Relaxed structures: Pm-3m LaZn(110) on I-42d AgGaSe2(101)

6 cells of LaZn(110) on 3 of AgGaSe2(101), with [2-2-1] along [1-3-1]; the film is strained by −2.0% and −3.6% in the plane and +2.9% along its normal. The learned potential PET-MAD placed the film on the substrate, for up to three pairs of terminations. DFT then relaxed up to 6 Å on each side of the interface, with the rest of the substrate held and the rest of the film rigid, and the same atoms of each slab alone.

The interface (30 Ag, 30 Ga, 30 La, 60 Se and 30 Zn atoms), relaxed in r2SCAN+rVV10:
180
Lattice="8.9723 6.2408 0 -8.9723 6.2408 0 0 0 51.2" pbc="T T F"
Se -1.399 3.966 6.656
Se 4.583 3.966 6.656
Se 1.592 10.207 6.656
Se 1.618 1.597 7.477
Se -1.373 7.838 7.477
Se 4.609 7.838 7.477
Ga -6.334 5.726 7.746
Ga -0.353 5.726 7.746
Ga 5.629 5.726 7.746
Ga -2.99 3.384 8.331
Ga 2.992 3.384 8.331
Ga 0.001 9.625 8.331
Se -4.347 5.357 8.961
Se 1.634 5.357 8.961
Se 7.616 5.357 8.961
Ag 0.161 1.218 9.632
Ag -2.83 7.459 9.632
Ag 3.151 7.459 9.632
Se -1.709 2.935 10.351
Se -4.699 9.176 10.351
Se 1.282 9.176 10.351
Ag -5.982 4.845 10.971
Ag 0 4.845 10.971
Ag 5.981 4.845 10.971
Se -7.477 6.859 11.826
Se -1.495 6.859 11.826
Se 4.486 6.859 11.826
Ga -2.991 2.449 12.321
Ga 2.991 2.449 12.321
Ga 0 8.69 12.321
Se -4.302 4.367 12.977
Se 1.679 4.367 12.977
Se -1.311 10.608 12.977
Ga 0 0.045 13.634
Ga -2.991 6.286 13.634
Ga 2.991 6.286 13.634
Se -1.495 1.875 14.128
Se -4.486 8.116 14.128
Se 1.495 8.116 14.128
Ag 0 3.882 14.946
Ag -2.991 10.123 14.946
Ag 2.991 10.123 14.946
Se -7.661 5.801 15.602
Se -1.679 5.801 15.602
Se 4.302 5.801 15.602
Ag -5.981 7.719 16.259
Ag 0 7.719 16.259
Ag 5.981 7.719 16.259
Se -4.486 3.485 17.076
Se 1.495 3.485 17.076
Se -1.495 9.726 17.076
Ga -2.991 5.315 17.571
Ga 2.991 5.315 17.571
Ga 0 11.556 17.571
Se -1.311 0.993 18.227
Se -4.302 7.234 18.227
Se 1.679 7.234 18.227
Ga 0 2.912 18.884
Ga -2.991 9.152 18.884
Ga 2.991 9.152 18.884
Se -1.495 4.742 19.378
Se 4.486 4.742 19.378
Se 1.495 10.983 19.378
Ag -5.981 6.749 20.196
Ag 0 6.749 20.196
Ag 5.981 6.749 20.196
Se 1.311 2.426 20.852
Se -1.679 8.667 20.852
Se 4.302 8.667 20.852
Ag -2.991 4.345 21.509
Ag 2.991 4.345 21.509
Ag 0 10.586 21.509
Se -4.486 6.352 22.326
Se 1.495 6.352 22.326
Se 7.477 6.352 22.326
Ga 0 1.941 22.821
Ga -2.991 8.182 22.821
Ga 2.991 8.182 22.821
Se -1.311 3.86 23.477
Se 4.67 3.86 23.477
Se 1.679 10.1 23.477
Ga -5.981 5.778 24.133
Ga 0 5.778 24.133
Ga 5.981 5.778 24.133
Se 1.495 1.368 24.628
Se -1.495 7.608 24.628
Se 4.486 7.609 24.628
Ag -2.991 3.374 25.446
Ag 2.991 3.374 25.446
Ag 0 9.615 25.446
Se -4.67 5.293 26.102
Se 1.311 5.293 26.102
Se 7.293 5.293 26.102
Ag 2.862 7.271 26.634
Ag 0.204 0.775 26.895
Ag -2.866 7.139 26.888
Se -1.25 2.958 27.374
Se 1.501 9.287 27.479
Se -4.518 9.134 27.569
Ga 5.936 4.77 28.036
Ga -5.938 4.799 28.084
Ga 0.116 4.802 28.186
Se 4.63 6.755 28.508
Ga -2.899 2.394 28.993
Se -1.245 6.654 28.971
Se -7.31 6.556 29.074
Ga -0.007 8.733 29.265
Ga 3.077 2.305 29.485
Se -4.138 4.364 29.639
Se -1.632 10.42 29.927
Se 1.564 4.159 30.129
Se -1.666 1.902 31.017
Ag 4.918 6.54 31.098
Se 1.536 8.749 31.096
Se -4.439 7.675 31.203
Ag -0.243 12.162 31.519
Ag -1.007 6.253 31.662
La -6.11 5.127 31.864
Ag 5.446 4.014 32.083
Ag -3.816 3.099 32.377
La 2.33 6.253 32.439
La 0.015 3.302 32.935
Ag -6.336 7.982 33.235
La -0.14 9.477 33.481
La 6.259 6.789 33.758
Zn -8.354 6.362 33.911
La -3.276 7.212 33.897
Zn 3.225 8.814 34.047
Zn 3.691 3.949 34.054
Zn -0.309 6.257 34.148
Zn -2.511 4.288 34.284
Zn -2.834 10.183 34.633
Zn 2.112 10.881 35.391
Zn 1.674 4.735 35.486
Zn 4.049 6.291 35.756
Zn -1.102 2.286 35.874
La 1.896 1.467 36.273
Zn -1.664 8.415 36.308
La 1.49 7.78 36.446
La -4.21 3.249 36.585
Zn -4.172 6.413 36.722
La -0.975 11.602 36.656
La -1.145 5.232 36.801
La 4.384 3.538 36.931
Zn 0.181 0.2 39.285
Zn 3.172 2.28 39.285
La 0.181 3.32 39.285
Zn -2.81 4.36 39.285
Zn 6.163 4.36 39.285
La -5.8 5.4 39.285
La 3.172 5.4 39.285
Zn 0.181 6.44 39.285
La -2.81 7.481 39.285
La 6.163 7.481 39.285
Zn 3.172 8.521 39.285
La 0.181 9.561 39.285
La 1.674 1.229 41.866
La -4.308 3.309 41.866
La 4.665 3.309 41.866
La -1.317 5.389 41.866
La 7.656 5.389 41.866
La 1.674 7.469 41.866
Zn -1.313 2.276 42.186
Zn 1.678 4.356 42.186
Zn -4.304 6.437 42.186
Zn 4.668 6.437 42.186
Zn -1.313 8.517 42.186
Zn 1.678 10.597 42.186
Zn 0.205 0.162 44.432
Zn 3.196 2.242 44.432
Zn -2.786 4.323 44.432
Zn 6.187 4.323 44.432
Zn 0.205 6.403 44.432
Zn 3.196 8.483 44.432
La 0.203 3.284 44.74
La -5.778 5.365 44.74
La 3.194 5.365 44.74
La -2.787 7.445 44.74
La 6.185 7.445 44.74
La 0.203 9.525 44.74

The strained slab of Pm-3m LaZn(110) alone (30 La and 30 Zn atoms), relaxed in r2SCAN+rVV10:
60
Lattice="8.9723 6.2408 0 -8.9723 6.2408 0 0 0 24" pbc="T T F"
La 0.15 3.37 6.559
La -5.832 5.45 6.559
La 3.141 5.45 6.559
La -2.841 7.53 6.559
La 6.131 7.53 6.559
La 0.15 9.61 6.559
Zn 0.151 0.247 6.851
Zn 3.142 2.328 6.851
Zn -2.839 4.408 6.851
Zn 6.133 4.408 6.851
Zn 0.151 6.488 6.851
Zn 3.142 8.568 6.851
Zn -1.366 2.362 9.119
Zn 1.625 4.442 9.119
Zn -4.357 6.523 9.119
Zn 4.616 6.523 9.119
Zn -1.366 8.603 9.119
Zn 1.625 10.683 9.119
La 1.623 1.315 9.417
La -4.359 3.396 9.417
La 4.614 3.396 9.417
La -1.368 5.476 9.417
La 7.604 5.476 9.417
La 1.623 7.556 9.417
Zn 0.131 0.287 11.986
Zn 3.121 2.367 11.986
La 0.131 3.407 11.986
Zn -2.86 4.447 11.986
Zn 6.112 4.447 11.986
La -5.851 5.488 11.986
La 3.121 5.488 11.986
Zn 0.131 6.528 11.986
La -2.86 7.568 11.986
La 6.112 7.568 11.986
Zn 3.121 8.608 11.986
La 0.131 9.648 11.986
La 1.623 1.316 14.567
La -4.358 3.396 14.567
La 4.614 3.396 14.567
La -1.367 5.476 14.567
La 7.605 5.476 14.567
La 1.623 7.557 14.567
Zn -1.364 2.363 14.887
Zn 1.627 4.444 14.887
Zn -4.355 6.524 14.887
Zn 4.618 6.524 14.887
Zn -1.364 8.604 14.887
Zn 1.627 10.684 14.887
Zn 0.154 0.249 17.133
Zn 3.145 2.329 17.133
Zn -2.836 4.41 17.133
Zn 6.136 4.41 17.133
Zn 0.154 6.49 17.133
Zn 3.145 8.57 17.133
La 0.153 3.372 17.441
La -5.829 5.452 17.441
La 3.144 5.452 17.441
La -2.838 7.532 17.441
La 6.134 7.532 17.441
La 0.153 9.613 17.441

The interface (30 Ag, 30 Ga, 30 La, 60 Se and 30 Zn atoms), relaxed in r2SCAN+rVV10:
180
Lattice="8.9723 6.2408 0 -8.9723 6.2408 0 0 0 51.2" pbc="T T F"
Se -5.089 6.401 6.711
Se 0.893 6.401 6.711
Se 6.874 6.401 6.711
Ag -3.182 4.954 7.257
Ag 2.8 4.954 7.257
Ag -0.191 11.195 7.257
Ag -0.307 1.465 8.044
Ag -3.298 7.706 8.044
Ag 2.684 7.706 8.044
Se -1.359 3.883 8.537
Se 4.622 3.883 8.537
Se 1.631 10.124 8.537
Ga -5.9 5.856 8.873
Ga 0.081 5.856 8.873
Ga 6.063 5.856 8.873
Se 1.711 1.488 9.646
Se -1.28 7.729 9.646
Se 4.702 7.729 9.646
Ga -2.985 3.444 10.287
Ga 2.996 3.444 10.287
Ga 0.005 9.684 10.287
Se -4.489 5.259 10.771
Se 1.492 5.259 10.771
Se 7.474 5.259 10.771
Ag 0 1.016 11.592
Ag -2.991 7.256 11.592
Ag 2.991 7.256 11.592
Se -1.679 2.934 12.249
Se -4.67 9.175 12.249
Se 1.311 9.175 12.249
Ag -5.981 4.853 12.905
Ag 0 4.853 12.905
Ag 5.981 4.853 12.905
Se -7.477 6.859 13.723
Se -1.495 6.859 13.723
Se 4.486 6.859 13.723
Ga -2.991 2.449 14.217
Ga 2.991 2.449 14.217
Ga 0 8.69 14.217
Se -4.302 4.367 14.874
Se 1.679 4.367 14.874
Se -1.311 10.608 14.874
Ga 0 0.045 15.53
Ga -2.991 6.286 15.53
Ga 2.991 6.286 15.53
Se -1.495 1.875 16.025
Se -4.486 8.116 16.025
Se 1.495 8.116 16.025
Ag 0 3.882 16.842
Ag -2.991 10.123 16.842
Ag 2.991 10.123 16.842
Se -7.661 5.801 17.499
Se -1.679 5.801 17.499
Se 4.302 5.801 17.499
Ag -5.981 7.719 18.155
Ag 0 7.719 18.155
Ag 5.981 7.719 18.155
Se -4.486 3.485 18.973
Se 1.495 3.485 18.973
Se -1.495 9.726 18.973
Ga -2.991 5.315 19.467
Ga 2.991 5.315 19.467
Ga 0 11.556 19.467
Se -1.311 0.993 20.124
Se -4.302 7.234 20.124
Se 1.679 7.234 20.124
Ga 0 2.912 20.78
Ga -2.991 9.152 20.78
Ga 2.991 9.152 20.78
Se -1.495 4.742 21.275
Se 4.486 4.742 21.275
Se 1.495 10.983 21.275
Ag -5.981 6.749 22.092
Ag 0 6.749 22.092
Ag 5.981 6.749 22.092
Se 1.311 2.426 22.749
Se -1.679 8.667 22.749
Se 4.302 8.667 22.749
Ag -2.991 4.345 23.405
Ag 2.991 4.345 23.405
Ag 0 10.586 23.405
Se -4.486 6.352 24.222
Se 1.495 6.352 24.222
Se 7.477 6.352 24.222
Ga 0 1.941 24.717
Ga -2.991 8.182 24.717
Ga 2.991 8.182 24.717
Se -1.311 3.86 25.374
Se 4.67 3.86 25.374
Se 1.679 10.1 25.374
Ga -5.981 5.778 26.03
Ga 0 5.778 26.03
Ga 5.981 5.778 26.03
Se 1.495 1.368 26.525
Se -1.495 7.608 26.525
Se 4.486 7.609 26.525
Ag -3.021 3.424 27.374
Ag 0.125 9.509 27.44
Ag 3.125 3.269 27.483
Se 1.412 5.281 27.93
Se 7.378 5.354 27.921
Se -4.601 5.49 27.908
Ag 2.571 7.624 28.39
Ag -0.124 1.254 28.63
Ag -2.228 7.196 29.07
Se -4.112 9.004 29.45
Se -1.639 3.097 29.643
Ga 5.811 4.963 29.677
Ga -6.11 5.107 29.726
Se 1.429 9.444 29.813
Ga 0.167 4.618 29.888
Se 3.981 6.328 30.44
Se -7.247 7.035 30.583
Se -0.767 6.452 31.159
Se -4.302 5.366 31.327
Se 7.441 5.36 31.504
Ga -4.784 7.796 31.553
Se 1.641 3.756 31.698
Ga 4.901 7.984 31.948
Ga 2.659 9.13 32.149
La -0.852 1.955 32.277
La -0.499 9.043 32.378
La 4.749 4.303 32.838
La 1.913 6.324 33.164
La -6.763 6.167 33.503
Zn -1.324 5.992 33.774
Zn -3.544 7.57 33.789
La -3.88 4.004 33.868
Zn 1.856 3.054 34.134
Zn 7.625 5.471 34.075
Zn 5.171 7.107 34.303
Zn 1.784 9.499 34.367
Zn -2.255 9.281 35.192
Zn 0.122 7.669 35.448
Zn -0.139 1.31 35.57
Zn 3.221 5.044 35.76
Zn -2.631 2.627 36.328
La 0.16 4.368 36.337
Zn -5.7 4.989 36.339
La -2.614 6.439 36.428
La -5.63 8.24 36.451
La 0.237 10.658 36.549
La 6.235 5.818 36.636
La 3.19 8.039 36.6
La -1.128 2.053 39.133
Zn 1.863 3.093 39.133
La -4.119 4.133 39.133
La 4.853 4.133 39.133
Zn -1.128 5.174 39.133
La -7.11 6.214 39.133
La 1.863 6.214 39.133
Zn -4.119 7.254 39.133
Zn 4.853 7.254 39.133
La -1.128 8.294 39.133
Zn 1.863 9.334 39.133
Zn -1.128 11.414 39.133
La 0.37 4.122 41.714
La -2.621 6.203 41.714
La 6.351 6.203 41.714
La -5.612 8.283 41.714
La 3.361 8.283 41.714
La 0.37 10.363 41.714
Zn 0.366 1.009 42.034
Zn -2.624 3.09 42.034
Zn -5.615 5.17 42.034
Zn 3.357 5.17 42.034
Zn 0.366 7.25 42.034
Zn -2.625 9.33 42.034
Zn 1.839 3.056 44.28
Zn -1.152 5.136 44.28
Zn -4.143 7.216 44.28
Zn 4.83 7.216 44.28
Zn 1.839 9.296 44.28
Zn -1.152 11.377 44.28
La -1.15 2.018 44.588
La -4.141 4.098 44.588
La 4.831 4.098 44.588
La -7.132 6.178 44.588
La 1.84 6.178 44.588
La -1.15 8.258 44.588
